Relaxed crystal structures

Fe2TiO4 (C2/c), relaxed in r2SCAN+U:
{"group": "C2/c", "cell": {"a": 8.281, "b": 8.905, "c": 5.901, "beta": 133.9}, "sites": [["Fe", "4a", 0, 0, 0], ["Fe", "4e", 0, 0.3873, 0.25], ["Ti", "4c", 0.25, 0.25, 0], ["O", "8f", 0.0048, 0.2482, 0.53], ["O", "8f", 0.2435, 0.0313, 1.0011]]}
